Relaxed surfaces of Sc4O4Se3 (Amm2)

Miller indices refer to the conventional cell with roughly a = 8.1 Å, b = 3.6 Å, c = 11.9 Å. A slab's termination, or an adsorbate's site, needn't be the most stable one. Unless it was free, the lattice is the bulk crystal's, which may come from another functional.

A (100) slab (16 O, 16 Sc and 12 Se atoms), relaxed in r2SCAN with the first 16 atoms held:
44
Lattice="3.5785 0 0 0 11.6672 0 0 0 30.9901" pbc="T T F"
Sc 0 4.002 13.413
Sc 1.789 9.836 13.413
O 1.789 5.082 13.452
O 0 10.916 13.452
Se 1.789 1.96 14.281
Se 0 7.794 14.281
O 0 4.704 15.495
Sc 1.789 5.797 15.495
O 1.789 10.537 15.495
Sc 0 11.631 15.495
Se 1.789 1.96 16.709
Se 0 7.794 16.709
O 1.789 5.082 17.538
O 0 10.916 17.538
Sc 0 4.002 17.577
Sc 1.789 9.836 17.577
O 1.789 11.299 7.626
Sc 0 0.67 7.805
Se 1.789 2.732 7.89
Se 0 8.326 8.981
Sc 1.789 10.354 9.401
Sc 0 4.156 9.572
O 0 11.506 9.619
O 1.789 5.17 9.651
Se 0 8.072 11.379
Se 1.789 2.302 11.509
O 0 4.901 11.541
Sc 1.789 5.909 11.494
O 1.789 10.799 11.516
Sc 0 0.214 11.622
Sc 1.789 6.047 19.368
O 1.789 10.735 19.449
Sc 0 0.075 19.496
O 0 4.965 19.474
Se 0 8.136 19.482
Se 1.789 2.239 19.611
O 0 11.004 21.339
O 1.789 5.672 21.371
Sc 1.789 9.99 21.418
Sc 0 4.521 21.589
Se 1.789 2.492 22.009
Se 0 8.566 23.1
Sc 1.789 6.503 23.185
O 0 5.466 23.365

A (100) slab (24 O, 24 Sc and 18 Se atoms), relaxed in r2SCAN with the first 26 atoms held:
66
Lattice="3.5785 0 0 0 11.6672 0 0 0 39.0352" pbc="T T F"
O 0 4.704 15.495
Sc 1.789 5.797 15.495
O 1.789 10.537 15.495
Sc 0 11.631 15.495
Se 1.789 1.96 16.709
Se 0 7.794 16.709
O 1.789 5.082 17.538
O 0 10.916 17.538
Sc 0 4.002 17.577
Sc 1.789 9.836 17.577
Sc 0 0.071 19.518
Se 1.789 2.258 19.518
O 0 4.905 19.518
Sc 1.789 5.904 19.518
Se 0 8.092 19.518
O 1.789 10.738 19.518
Sc 0 4.002 21.458
O 1.789 5.082 21.497
Sc 1.789 9.836 21.458
O 0 10.916 21.497
Se 1.789 1.96 22.327
Se 0 7.794 22.327
O 0 4.704 23.54
Sc 1.789 5.797 23.54
O 1.789 10.537 23.54
Sc 0 11.631 23.54
O 1.789 11.659 7.726
Sc 0 1.026 7.921
Se 1.789 3.099 7.904
Se 0 8.647 8.987
Sc 1.789 10.671 9.468
Sc 0 4.471 9.638
O 0 0.14 9.727
O 1.789 5.488 9.773
Se 1.789 2.545 11.431
Se 0 8.309 11.364
O 0 5.139 11.64
O 1.789 11.049 11.594
Sc 1.789 6.125 11.65
Sc 0 0.455 11.753
Sc 0 4.059 13.402
Sc 1.789 9.919 13.356
O 0 10.95 13.535
O 1.789 5.112 13.558
Se 1.789 2.004 14.223
Se 0 7.798 14.213
Se 1.789 1.965 24.822
Se 0 7.838 24.812
O 1.789 5.116 25.5
O 0 10.946 25.477
Sc 1.789 9.893 25.634
Sc 0 4.085 25.68
Sc 1.789 6.289 27.282
Sc 0 0.292 27.385
O 0 5.215 27.441
O 1.789 10.973 27.396
Se 0 8.379 27.604
Se 1.789 2.475 27.671
O 1.789 5.974 29.308
O 0 11.322 29.262
Sc 1.789 10.304 29.397
Sc 0 4.837 29.567
Se 1.789 2.813 30.048
Sc 1.789 6.859 31.114
Se 0 8.933 31.132
O 0 5.825 31.309
